Relaxed structures from a DFT study of a Si dangling bond (backed by two Si and one O) near the interface of Hf0.5Zr0.5O2/SiO2 on Si(001)

They can include metastable forms and reference structures, such as a clean host or a free molecule. Learned potentials proposed many of the starting structures, and made any amorphous part.

A periodic cell (H3Hf17O130Si122Zr16, charge -1), relaxed in HSE06:
288
Lattice="10.8885 0 0 0 10.8885 0 1.0861 -0.355 38.0228" pbc="T T T"
O 2.855 2.719 0.148
O 8.32 8.109 0.205
Si 4.03 3.844 0.299
Si 9.462 9.263 0.274
Si 1.597 1.722 0.428
Si 2.007 7.054 0.386
Si 4.104 9.389 0.44
Si 7.203 6.971 0.508
Si 7.506 1.795 0.589
Si 9.174 3.569 0.63
Si 2.827 0.05 1.633
Si 0.242 8.146 1.554
Si 8.482 0.012 1.723
Si 5.669 2.777 1.669
Si 3.026 5.459 1.724
Si 8.305 5.383 1.81
Si 5.634 8.191 1.755
Si 0.103 2.756 1.859
Si 4.269 1.377 2.993
Si 9.783 6.793 3.006
Si 1.527 9.529 3.012
Si 1.558 4.154 3.076
Si 4.341 6.798 3.137
Si 7.033 9.569 3.058
Si 9.783 1.289 3.2
Si 6.923 4.103 3.17
Si 5.628 0.025 4.393
Si 2.926 2.739 4.387
Si 8.349 2.705 4.445
Si 0.211 5.486 4.443
Si 2.911 8.186 4.393
Si 8.403 8.165 4.379
Si 5.643 5.465 4.546
Si 0.255 10.835 4.505
Si 1.604 1.373 5.798
Si 6.979 1.363 5.788
Si 4.247 4.081 5.813
Si 9.731 4.091 5.782
Si 1.562 6.842 5.785
Si 7.057 6.836 5.814
Si 4.283 9.541 5.771
Si 9.733 9.497 5.806
Si 8.36 -0.001 7.12
Si 0.213 2.731 7.141
Si 5.636 2.73 7.146
Si 2.902 5.473 7.139
Si 5.66 8.192 7.146
Si 2.95 0.018 7.168
Si 8.393 5.451 7.173
Si 0.204 8.156 7.17
Si 4.312 1.382 8.533
Si 9.714 1.364 8.481
Si 1.56 4.118 8.503
Si 6.996 4.085 8.505
Si 4.285 6.81 8.492
Si 1.567 9.527 8.502
Si 7.028 9.548 8.511
Si 9.744 6.81 8.55
Si 11.053 -0.021 9.829
Si 2.953 2.786 9.848
Si 5.694 0.028 9.875
Si 8.353 2.717 9.859
Si 5.636 5.449 9.859
Si 11.1 5.446 9.899
Si 2.945 8.178 9.861
Si 8.364 8.183 9.889
Si 1.552 1.382 11.076
Si 9.687 4.091 11.211
Si 1.584 6.826 11.235
Si 6.977 6.814 11.218
Si 4.351 9.535 11.199
Si 7.03 1.366 11.289
Si 4.309 4.115 11.286
Si 9.71 9.543 11.28
Si 2.963 0.088 12.395
Si 11.084 2.679 12.446
Si 2.945 5.502 12.626
Si 8.351 5.493 12.571
Si 5.678 8.182 12.63
Si 11.09 8.162 12.594
Si 8.335 -0.022 12.703
Si 5.683 2.739 12.657
Si 1.664 9.605 13.736
Si 1.45 4.119 13.764
Si 4.268 1.329 13.916
Si 9.79 1.354 13.931
Si 7.037 4.136 14.012
Si 9.791 6.745 13.954
Si 4.251 6.917 14.047
Si 7.013 9.478 14.143
Si 2.602 2.557 15.032
Si 0.567 0.2 15.147
Si 8.767 3.025 15.2
Si 3.286 8.782 15.204
Si 5.097 10.408 15.208
Si 11.058 5.309 15.329
Si 5.871 5.772 15.297
Si 8.276 7.828 15.428
O 1.578 1.401 15.584
O 9.849 4.122 15.722
O 7.063 6.784 15.752
O 3.068 3.313 16.402
O 8.166 2.233 16.513
H 5.37 -0.053 16.611
O 11.219 10.272 16.56
O 5.159 5.392 16.719
O 2.521 8.691 16.689
O 8.916 8.095 16.943
Si 1.299 9.379 17.519
Si 2.595 3.394 17.936
Si 7.876 2.73 18.014
O 6.483 3.549 17.978
O 1.077 3.982 18.102
Si 5.319 4.655 18.129
O 10.024 5.936 18.058
Si 9.803 7.532 18.18
O 11.236 8.275 18.223
O 9.232 3.483 18.531
O 2.669 1.92 18.582
O 3.829 4.22 18.627
Si 10.511 4.505 18.638
O 1.967 10.273 18.702
O 7.502 1.5 18.975
O 5.92 5.593 19.316
Si 2.06 0.775 19.515
O 9.037 7.796 19.634
O 11.445 1.27 19.91
O 6.656 10.106 20.004
O 10.735 4.73 20.228
Si 7.534 0.571 20.274
O 9.119 0.258 20.511
Si 6.364 5.219 20.823
O 2.924 0.618 20.874
Si 10.393 1.039 21.082
O 7.813 4.588 21.127
Si 9.206 8.016 21.227
Hf 5.999 8.815 21.311
O 5.277 4.185 21.478
O 6.344 6.688 21.534
O 10.365 8.973 21.646
O 7.059 1.245 21.659
O 3.257 5.79 21.722
Zr 9.726 4.49 21.818
O 10.035 2.421 21.926
O 4.154 8.265 21.956
O 7.853 8.58 22.042
O 9.334 6.611 22.09
O 2.845 3.183 22.207
Si 3.889 4.395 22.237
O 1.56 7.721 22.203
O 11.063 0.307 22.37
Si 3.024 7.213 22.429
O 5.447 10.265 22.614
Hf 3.119 1.073 22.774
O 11.279 4.811 23.189
Zr 0.699 9.256 23.163
O 2.6 10.001 23.316
Zr 7.584 6.648 23.351
Hf 6.58 0.878 23.548
O 4.872 1.931 23.595
O 1.592 1.851 23.769
O 3.845 4.613 23.897
O 6.464 5.033 23.876
Hf 10.437 1.579 23.97
O 8.408 2 24.039
O 8.852 4.898 23.981
O 3.343 7.223 24.1
O 5.88 7.622 24.109
Hf 1.845 3.855 24.219
Zr 4.449 9.219 24.163
O 11.469 7.856 24.723
O 10.63 -0.224 24.791
Zr 10.424 6.048 24.773
O 8.717 7.463 24.828
O 6.24 10.185 24.936
Hf 5.039 5.942 25.042
O 3.711 0.341 25.143
Zr 7.509 3.639 25.069
O 10.998 3.086 25.308
O 1.381 5.502 25.499
O 6.565 1.711 25.556
Zr 4.53 2.211 25.756
O 2.703 3.034 25.95
O 5.584 4.041 25.991
Hf 2.149 7.338 26.066
O 3.701 8.787 26.08
O 6.699 6.29 26.384
O 3.757 6.058 26.571
O 8.627 9.77 26.58
O 9.785 6.018 26.656
Zr 6.834 -0.23 26.801
Hf 8.304 7.594 26.832
Hf 10.538 10.461 26.836
O 1.466 0.796 26.928
O 1.272 9.14 26.936
O 7.985 3.764 26.972
Zr 3.029 10.487 26.971
O 9.941 1.485 27.124
Hf 0.929 2.735 27.207
O 4.71 0.922 27.402
O 6.523 8.829 27.623
Zr 6.497 4.94 27.95
O 1.896 6.893 28.11
O 9.962 7.933 28.102
O 7.272 1.162 28.228
O 10.389 3.938 28.262
O 2.242 3.781 28.391
Hf 8.875 2.524 28.455
O 4.908 3.689 28.527
Zr 3.355 5.489 28.56
O 8.024 6.186 28.605
Hf 9.957 5.88 28.814
O 5.203 6.425 28.914
O 10.614 10.345 28.93
O 2.771 9.716 28.958
Zr 11.706 8.528 29.052
Zr 5.603 1.902 29.26
O 0.911 1.88 29.441
O 7.294 3.476 29.479
Hf 5.776 8.352 29.457
O 5.406 10.482 29.704
O 3.735 1.516 29.962
O 11.066 6.946 30.191
O 9.249 1.88 30.339
Hf 2.355 2.974 30.278
O 2.897 5.105 30.447
O 7.379 8.226 30.457
Hf 3.614 10.376 30.593
Zr 10.881 0.497 30.656
O 9.549 4.664 30.826
O 4.429 8.495 30.977
O 0.888 9.369 30.967
O 5.844 2.516 31.328
Zr 7.918 3.257 31.484
O 1.968 0.859 31.678
O 1.058 3.695 31.732
Si 10.583 4.506 32.044
Si 7.719 8.427 32.019
O 3.504 3.387 32.143
O 7.084 4.954 32.172
Hf 11.166 7.872 32.225
O 2.406 7.222 32.337
O 9.178 7.869 32.273
O 9.884 0.131 32.371
O 7.477 9.974 32.395
Si 4.829 2.609 32.601
Zr 2.516 5.192 32.552
O 7.811 1.724 32.713
O 11.236 5.823 32.697
O 3.222 9.851 32.772
O 6.523 7.616 32.85
Si 8.413 0.266 33.016
O 4.264 1.127 32.973
O 4.752 5.975 33.044
Hf 4.068 7.967 33.035
Si 2.754 0.485 33.072
O 9.787 3.604 33.166
Si 6.397 5.967 33.191
O 5.428 3.322 33.938
O 11.187 8.723 34.016
O 1.931 0.79 34.39
O 2.45 5.244 34.504
O 8.257 0.084 34.634
O 7.204 5.857 34.6
Si 9.999 3.446 34.825
O 3.427 7.652 34.895
O 11.521 2.887 35.169
O 8.805 2.512 35.337
O 9.272 7.467 35.334
O 3.489 2.538 35.416
O 9.64 4.915 35.38
Si 1.964 1.95 35.536
Si 5.113 2.802 35.468
Si 2.461 6.494 35.532
Si 10.76 8.152 35.455
O 6.208 1.585 35.602
Si 8.496 6.068 35.574
Si 7.819 1.258 35.654
O 11.84 7.007 35.813
O 5.437 3.801 36.712
O 10.806 9.228 36.696
O 1.881 1.255 36.992
O 2.886 5.923 36.989
O 7.872 6.007 37.067
O 8.159 0.809 37.153
H 5.836 9.606 37.25
H 10.726 3.624 37.312
O 4.106 7.906 37.982

A periodic cell (H8Hf34O260Si244Zr32), relaxed in HSE06:
578
Lattice="10.8885 10.8885 0 -10.8885 10.8885 0 1.0861 -0.355 38.0228" pbc="T T T"
O -2.561 8.109 0.219
O -8.03 13.61 0.161
O 2.859 13.61 0.161
O -2.561 18.997 0.219
Si -1.419 9.263 0.271
Si -6.854 14.735 0.295
Si 4.035 14.735 0.295
Si -1.419 20.151 0.271
Si 1.6 1.723 0.424
Si 2.014 7.052 0.381
Si -6.775 9.389 0.44
Si 4.113 9.389 0.44
Si 1.6 12.611 0.424
Si 2.014 17.941 0.381
Si -3.677 6.968 0.506
Si -3.677 17.856 0.506
Si -1.706 3.57 0.627
Si -3.378 12.682 0.586
Si 7.51 12.682 0.586
Si -1.706 14.459 0.627
Si 0.25 8.145 1.554
Si -8.055 10.941 1.632
Si 2.834 10.941 1.632
Si 0.25 19.034 1.554
Si 3.03 5.457 1.725
Si -2.402 10.901 1.722
Si 8.486 10.901 1.722
Si -5.213 13.667 1.669
Si 5.676 13.667 1.669
Si 3.03 16.346 1.725
Si -2.572 5.382 1.812
Si -5.247 8.188 1.756
Si 5.642 8.188 1.756
Si -2.572 16.271 1.812
Si 0.107 2.757 1.861
Si 0.107 13.646 1.861
Si -1.095 6.792 3.004
Si -9.356 9.532 3.006
Si 1.532 9.532 3.006
Si -6.613 12.266 2.988
Si 4.275 12.266 2.988
Si -1.095 17.681 3.004
Si 1.564 4.155 3.074
Si -6.543 6.797 3.133
Si 4.346 6.797 3.133
Si -3.85 9.568 3.055
Si 7.039 9.568 3.055
Si 1.564 15.044 3.074
Si -1.101 1.289 3.198
Si -3.96 4.105 3.167
Si -1.101 12.178 3.198
Si -3.96 14.994 3.167
Si -2.536 2.706 4.442
Si 0.218 5.486 4.447
Si -7.972 8.188 4.391
Si -2.478 8.163 4.377
Si 2.916 8.188 4.391
Si -5.254 10.914 4.391
Si 5.634 10.914 4.391
Si -7.956 13.627 4.385
Si -2.536 13.594 4.442
Si 2.932 13.627 4.385
Si 0.218 16.375 4.447
Si -2.478 19.051 4.377
Si -5.242 5.465 4.543
Si -10.628 10.834 4.502
Si 0.26 10.834 4.502
Si -5.242 16.354 4.543
Si -1.153 4.09 5.777
Si 4.255 4.08 5.809
Si -3.828 6.834 5.809
Si 1.572 6.843 5.785
Si -6.6 9.542 5.766
Si -1.148 9.496 5.801
Si 4.289 9.542 5.766
Si -9.279 12.259 5.792
Si -3.903 12.251 5.785
Si 1.609 12.259 5.792
Si 6.985 12.251 5.785
Si -1.153 14.978 5.777
Si 4.255 14.969 5.809
Si -3.828 17.723 5.809
Si 1.572 17.732 5.785
Si -1.148 20.384 5.801
Si 0.216 2.727 7.136
Si 2.913 5.472 7.141
Si -5.224 8.191 7.142
Si 5.665 8.191 7.142
Si -2.522 10.885 7.119
Si 8.366 10.885 7.119
Si -5.248 13.617 7.145
Si 0.216 13.616 7.136
Si 5.641 13.617 7.145
Si 2.913 16.36 7.141
Si -2.493 5.448 7.169
Si 0.21 8.157 7.17
Si -7.933 10.906 7.165
Si 2.955 10.906 7.165
Si -2.493 16.336 7.169
Si 0.21 19.046 7.17
Si -1.17 1.362 8.479
Si -3.886 4.082 8.502
Si 1.563 4.115 8.495
Si -6.591 6.81 8.495
Si -1.142 6.806 8.541
Si 4.298 6.81 8.495
Si -9.314 9.529 8.502
Si -3.859 9.547 8.506
Si 1.574 9.529 8.502
Si 7.03 9.547 8.506
Si -6.572 12.267 8.529
Si -1.17 12.25 8.479
Si 4.317 12.267 8.529
Si -3.886 14.97 8.502
Si 1.563 15.003 8.495
Si -1.142 17.695 8.541
Si 2.955 2.785 9.842
Si 0.171 10.869 9.832
Si 11.06 10.869 9.832
Si 2.955 13.673 9.842
Si -5.238 5.446 9.865
Si 0.213 5.442 9.891
Si 5.65 5.447 9.865
Si -7.933 8.182 9.863
Si -2.519 8.178 9.883
Si 2.955 8.182 9.863
Si 8.369 8.178 9.883
Si -5.192 10.913 9.875
Si 5.697 10.913 9.875
Si -2.537 13.596 9.859
Si 8.351 13.596 9.859
Si 0.213 16.331 9.891
Si 1.563 1.38 11.077
Si 1.563 12.268 11.077
Si -1.201 4.085 11.201
Si -3.899 6.817 11.223
Si 1.588 6.822 11.222
Si 6.989 6.817 11.223
Si -6.531 9.534 11.203
Si 4.358 9.534 11.203
Si -1.201 14.974 11.201
Si 1.588 17.711 11.222
Si 4.318 4.107 11.275
Si -1.18 9.54 11.268
Si 9.708 9.54 11.268
Si -3.859 12.248 11.292
Si 7.03 12.248 11.292
Si 4.318 14.996 11.275
Si 0.176 2.655 12.438
Si -7.919 10.975 12.405
Si 2.969 10.975 12.405
Si 0.176 13.543 12.438
Si -2.549 5.465 12.578
Si 2.968 5.519 12.611
Si -5.204 8.181 12.638
Si 0.222 8.175 12.581
Si 5.684 8.181 12.638
Si -2.549 16.353 12.578
Si 2.968 16.408 12.611
Si 0.222 19.064 12.581
Si -2.555 10.852 12.702
Si 8.334 10.852 12.702
Si -5.209 13.621 12.662
Si 5.679 13.621 12.662
Si 1.533 4.046 13.71
Si -9.219 9.607 13.748
Si 1.669 9.607 13.748
Si 1.533 14.934 13.71
Si -1.157 6.819 13.931
Si -6.609 12.206 13.931
Si -1.101 12.213 13.933
Si 4.28 12.206 13.931
Si 9.787 12.213 13.933
Si -1.157 17.708 13.931
Si -3.875 15.015 14.03
Si 7.013 15.015 14.03
Si -6.634 6.926 14.056
Si 4.255 6.926 14.056
Si -3.881 9.481 14.155
Si 7.007 9.481 14.155
Si 2.624 2.523 15.072
Si 0.045 5.182 15.066
Si 2.624 13.412 15.072
Si 0.045 16.071 15.066
Si 0.565 0.189 15.167
Si -2.164 2.971 15.193
Si -7.606 8.783 15.222
Si 3.282 8.783 15.222
Si -5.787 10.406 15.232
Si 5.101 10.406 15.232
Si 0.565 11.077 15.167
Si -2.164 13.86 15.193
Si -5.032 5.772 15.323
Si 5.856 5.772 15.323
Si -2.643 7.849 15.472
Si 8.245 7.849 15.472
O 1.565 1.4 15.602
O 1.565 12.289 15.602
O -1.048 4.087 15.668
O -1.048 14.976 15.668
O -3.822 6.768 15.773
O 7.067 6.768 15.773
H 0.83 5.807 16.153
H 0.83 16.696 16.153
O 3.047 3.33 16.415
O 3.048 14.219 16.415
O -2.717 13.097 16.528
O 8.172 13.097 16.528
O 0.327 10.26 16.57
H -5.508 10.834 16.632
H 5.381 10.834 16.632
O 0.327 21.149 16.57
O 5.127 5.411 16.734
O 2.504 8.669 16.693
O 5.127 16.3 16.734
O 2.504 19.558 16.693
O -1.972 8.108 16.957
O -1.972 18.996 16.957
Si 1.299 9.378 17.543
Si 1.299 20.267 17.543
O -4.412 14.451 17.922
O 6.476 14.451 17.922
Si 2.584 3.397 17.962
O -0.845 5.941 18.002
Si -3.025 13.626 18.025
Si 7.864 13.626 18.025
Si 2.584 14.285 17.962
O -0.845 16.83 18.002
O 1.069 4.006 18.085
Si 5.314 4.66 18.142
O 1.069 14.895 18.085
Si 5.314 15.548 18.142
Si -1.092 7.53 18.203
O 0.347 8.267 18.226
Si -1.092 18.418 18.203
O 0.347 19.155 18.226
O -1.664 3.505 18.501
O -1.664 14.393 18.501
O 3.824 4.219 18.637
O -8.236 12.808 18.585
O 2.652 12.808 18.585
O 3.825 15.108 18.637
Si -0.385 4.521 18.65
O -8.911 10.277 18.704
O 1.978 10.277 18.704
Si -0.385 15.409 18.65
O -3.417 12.417 18.996
O 7.472 12.417 18.996
O -4.957 5.585 19.319
O 5.931 5.585 19.319
Si -8.827 11.663 19.541
Si 2.061 11.663 19.541
O -1.86 7.773 19.639
O -1.86 18.661 19.639
O 0.555 1.262 19.917
O 0.555 12.15 19.917
O -4.241 10.113 20.004
O 6.647 10.113 20.004
O -0.17 4.759 20.225
O -0.17 15.647 20.225
Si -3.365 11.464 20.286
Si 7.524 11.464 20.286
O -1.774 11.158 20.483
O 9.114 11.158 20.483
Si -4.516 5.226 20.837
Si -4.516 16.114 20.837
O -7.958 11.506 20.887
O 2.93 11.506 20.887
Si -0.507 1.041 21.087
O -3.068 4.586 21.117
Si -0.507 11.929 21.087
O -3.068 15.474 21.117
Si -1.681 8.019 21.237
Si -1.681 18.907 21.237
Hf -4.891 8.829 21.332
Hf 5.997 8.829 21.332
O -4.53 6.7 21.529
O 6.359 6.7 21.529
O -5.606 15.081 21.481
O 5.283 15.081 21.481
O -0.505 8.971 21.611
O -0.505 19.86 21.611
O 3.261 5.79 21.721
O -3.822 12.131 21.674
O 7.066 12.131 21.674
O 3.261 16.679 21.721
Zr -1.165 4.493 21.842
Zr -1.165 15.381 21.842
O -0.857 2.431 21.916
O -6.736 8.266 21.941
O 4.152 8.266 21.941
O -0.857 13.319 21.916
O -3.026 8.598 22.046
O 7.863 8.598 22.046
O -1.556 6.617 22.096
O -1.556 17.506 22.096
O 2.857 3.18 22.21
Si 3.894 4.398 22.245
O 1.561 7.718 22.201
O 2.857 14.068 22.21
Si 3.894 15.286 22.245
O 1.561 18.606 22.201
O 0.141 0.301 22.378
Si 3.026 7.215 22.427
O 0.141 11.19 22.378
Si 3.026 18.103 22.427
O -5.459 10.283 22.623
O 5.43 10.283 22.623
Hf -7.752 11.96 22.799
Hf 3.136 11.96 22.799
O 0.396 4.812 23.188
Zr 0.696 9.253 23.161
O 0.396 15.701 23.188
Zr 0.697 20.141 23.161
O -8.298 9.998 23.314
O 2.591 9.998 23.314
Zr -3.302 6.663 23.367
Zr -3.302 17.551 23.367
Hf -4.305 11.77 23.569
Hf 6.583 11.77 23.569
O -6.004 12.837 23.609
O 4.884 12.837 23.609
O 1.59 1.848 23.76
O 1.59 12.736 23.76
O 3.846 4.622 23.9
O -4.42 5.045 23.873
O 3.846 15.51 23.9
O -4.42 15.934 23.873
Hf -0.452 1.576 23.982
O -2.032 4.901 23.974
Hf -0.452 12.464 23.982
O -2.478 12.895 24.041
O 8.41 12.895 24.041
O -2.032 15.789 23.974
O 3.348 7.231 24.097
O -5.007 7.635 24.102
O 5.881 7.635 24.102
O 3.348 18.119 24.097
Hf 1.848 3.853 24.223
Zr -6.446 9.226 24.174
Zr 4.442 9.226 24.174
Hf 1.848 14.742 24.223
O 0.583 7.855 24.72
O 0.583 18.744 24.72
Zr -0.461 6.048 24.783
O -2.164 7.469 24.834
O -0.256 10.663 24.796
O 10.632 10.663 24.796
Zr -0.461 16.937 24.783
O -2.164 18.357 24.834
O -4.648 10.187 24.943
O 6.241 10.187 24.943
Hf 5.041 5.95 25.043
Hf 5.041 16.838 25.043
O -7.177 11.234 25.129
O 3.712 11.234 25.129
Zr -3.379 14.532 25.073
Zr 7.509 14.532 25.073
O 0.115 3.089 25.309
O 0.115 13.978 25.309
O 1.387 5.503 25.499
O 1.387 16.392 25.499
O -4.316 12.602 25.567
O 6.573 12.602 25.567
Zr -6.351 13.106 25.77
Zr 4.537 13.106 25.77
O 2.706 3.033 25.948
O 2.706 13.921 25.948
O -5.302 14.934 25.984
O 5.586 14.934 25.984
Hf 2.151 7.339 26.069
O -7.185 8.791 26.083
O 3.703 8.791 26.083
Hf 2.151 18.228 26.069
O -4.184 6.291 26.381
O 6.705 6.291 26.381
O 3.761 6.064 26.571
O -2.261 9.771 26.586
O 8.627 9.771 26.586
O 3.761 16.952 26.571
O -1.098 6.017 26.66
O -1.098 16.906 26.66
Hf -2.582 7.597 26.842
Hf 8.306 7.597 26.842
Hf -0.351 10.461 26.843
Hf 10.537 10.461 26.843
Zr -4.056 10.655 26.814
Zr 6.832 10.655 26.814
O 1.467 0.798 26.927
O 1.272 9.14 26.936
O 1.467 11.686 26.927
O 1.272 20.029 26.936
O -2.901 3.767 26.972
Zr -7.862 10.489 26.974
Zr 3.027 10.489 26.974
O -2.901 14.656 26.972
O -0.945 1.487 27.123
O -0.945 12.376 27.123
Hf 0.93 2.736 27.213
Hf 0.93 13.624 27.213
O -6.177 11.802 27.4
O 4.711 11.802 27.4
O -4.36 8.822 27.627
O 6.528 8.822 27.627
Zr -4.389 4.942 27.952
Zr -4.389 15.831 27.952
O 1.898 6.892 28.11
O -0.924 7.933 28.107
O 1.898 17.781 28.11
O -0.924 18.821 28.107
O -3.614 12.049 28.234
O 7.275 12.049 28.234
O -0.498 3.938 28.265
O -0.498 14.827 28.265
O 2.248 3.78 28.392
O 2.248 14.668 28.392
Hf -2.012 13.413 28.459
Hf 8.877 13.413 28.459
O -5.975 14.568 28.516
O 4.914 14.568 28.516
Zr 3.356 5.489 28.561
O -2.862 6.188 28.606
Zr 3.356 16.378 28.561
O -2.862 17.077 28.606
Hf -0.93 5.88 28.822
Hf -0.93 16.768 28.822
O -5.682 6.419 28.915
O 5.206 6.419 28.915
O -0.272 10.345 28.933
O 10.617 10.345 28.933
O -8.117 9.719 28.955
O 2.772 9.719 28.955
Zr 0.821 8.528 29.055
Zr 0.821 19.417 29.055
Zr -5.281 12.791 29.266
Zr 5.608 12.791 29.266
O 0.915 1.881 29.44
O 0.915 12.769 29.44
Hf -5.108 8.347 29.463
Hf 5.78 8.347 29.463
O -3.591 14.367 29.481
O 7.297 14.367 29.481
O -5.481 10.477 29.701
O 5.408 10.477 29.701
O -7.148 12.403 29.964
O 3.74 12.403 29.964
O 0.181 6.947 30.195
O 0.181 17.835 30.195
Hf 2.358 2.973 30.281
O -1.636 12.77 30.342
O 9.253 12.771 30.342
Hf 2.358 13.861 30.281
O 2.903 5.104 30.447
O 2.903 15.993 30.447
O -3.506 8.225 30.462
O 7.383 8.225 30.462
Hf -7.272 10.375 30.592
Hf 3.617 10.375 30.592
Zr -0.004 11.387 30.659
Zr 10.885 11.387 30.659
O -1.336 4.667 30.829
O -1.336 15.556 30.829
O -6.46 8.492 30.977
O 4.429 8.492 30.977
O 0.895 9.37 30.969
O 0.895 20.259 30.969
O -5.04 13.405 31.33
O 5.848 13.405 31.33
Zr -2.967 14.147 31.487
Zr 7.922 14.148 31.487
O 1.972 0.862 31.68
O 1.062 3.697 31.733
O 1.972 11.751 31.68
O 1.062 14.585 31.733
Si -0.301 4.509 32.047
Si -3.165 8.429 32.024
Si 7.723 8.429 32.024
Si -0.301 15.397 32.047
O 3.508 3.388 32.145
O 3.508 14.276 32.145
O -3.801 4.955 32.176
Hf 0.281 7.873 32.226
O -3.801 15.843 32.176
Hf 0.281 18.761 32.226
O 2.41 7.223 32.34
O -1.706 7.872 32.28
O 2.41 18.112 32.34
O -1.706 18.76 32.28
O -3.409 9.976 32.398
O 7.479 9.976 32.398
O -1 11.02 32.373
O 9.888 11.02 32.373
Zr 2.521 5.194 32.552
Si -6.055 13.498 32.602
Si 4.833 13.498 32.602
Zr 2.521 16.082 32.552
O 0.351 5.825 32.7
O -3.072 12.616 32.719
O 7.816 12.616 32.719
O 0.351 16.713 32.7
O -7.662 9.853 32.773
O 3.226 9.853 32.773
O -4.363 7.617 32.855
O 6.526 7.617 32.855
O 4.755 5.976 33.048
Hf -6.816 7.969 33.037
Hf 4.073 7.969 33.037
Si -2.472 11.156 33.017
Si 8.417 11.156 33.017
O -6.621 12.019 32.98
O 4.268 12.019 32.98
O 4.755 16.865 33.048
Si -8.129 11.375 33.072
Si 2.759 11.375 33.072
O -1.096 3.605 33.169
Si -4.489 5.968 33.193
Si 6.399 5.968 33.193
O -1.096 14.494 33.169
O -5.457 14.213 33.939
O 5.432 14.213 33.939
O 0.306 8.722 34.02
O 0.306 19.61 34.02
O 1.936 0.791 34.392
O 1.936 11.68 34.392
O 2.452 5.242 34.506
O 2.452 16.13 34.506
O -3.682 5.858 34.605
O -2.626 10.973 34.637
O 8.262 10.973 34.637
O -3.682 16.747 34.605
Si -0.885 3.447 34.826
Si -0.885 14.335 34.826
O 3.431 7.652 34.899
O 3.431 18.541 34.899
O 0.637 2.888 35.178
O 0.637 13.777 35.178
O -1.611 7.468 35.344
O -2.076 13.402 35.347
O 8.812 13.402 35.347
O -1.611 18.356 35.344
O 3.494 2.539 35.427
O -1.243 4.915 35.385
O 3.494 13.428 35.427
O -1.243 15.803 35.385
Si 1.968 1.951 35.535
Si 2.464 6.494 35.53
Si -0.122 8.151 35.455
Si 1.968 12.84 35.535
Si -5.771 13.691 35.467
Si 5.118 13.691 35.467
Si 2.464 17.383 35.53
Si -0.122 19.039 35.455
Si -2.387 6.067 35.573
O -4.675 12.477 35.608
O 6.214 12.477 35.608
Si -2.387 16.956 35.573
Si -3.065 12.148 35.654
Si 7.823 12.148 35.654
O 0.957 7.008 35.824
O 0.957 17.896 35.824
O -0.077 9.228 36.7
O -5.448 14.691 36.715
O 5.44 14.691 36.715
O -0.077 20.117 36.7
O 1.885 1.255 36.995
O 2.891 5.923 36.99
O 1.885 12.144 36.995
O 2.891 16.811 36.99
O -3.01 6.005 37.071
O -3.01 16.893 37.071
O -2.729 11.696 37.156
O 8.159 11.696 37.156
H -0.145 3.638 37.318
H -5.043 9.607 37.252
H 5.846 9.607 37.252
H -0.145 14.526 37.318
O -6.775 7.906 37.99
O 4.113 7.906 37.99
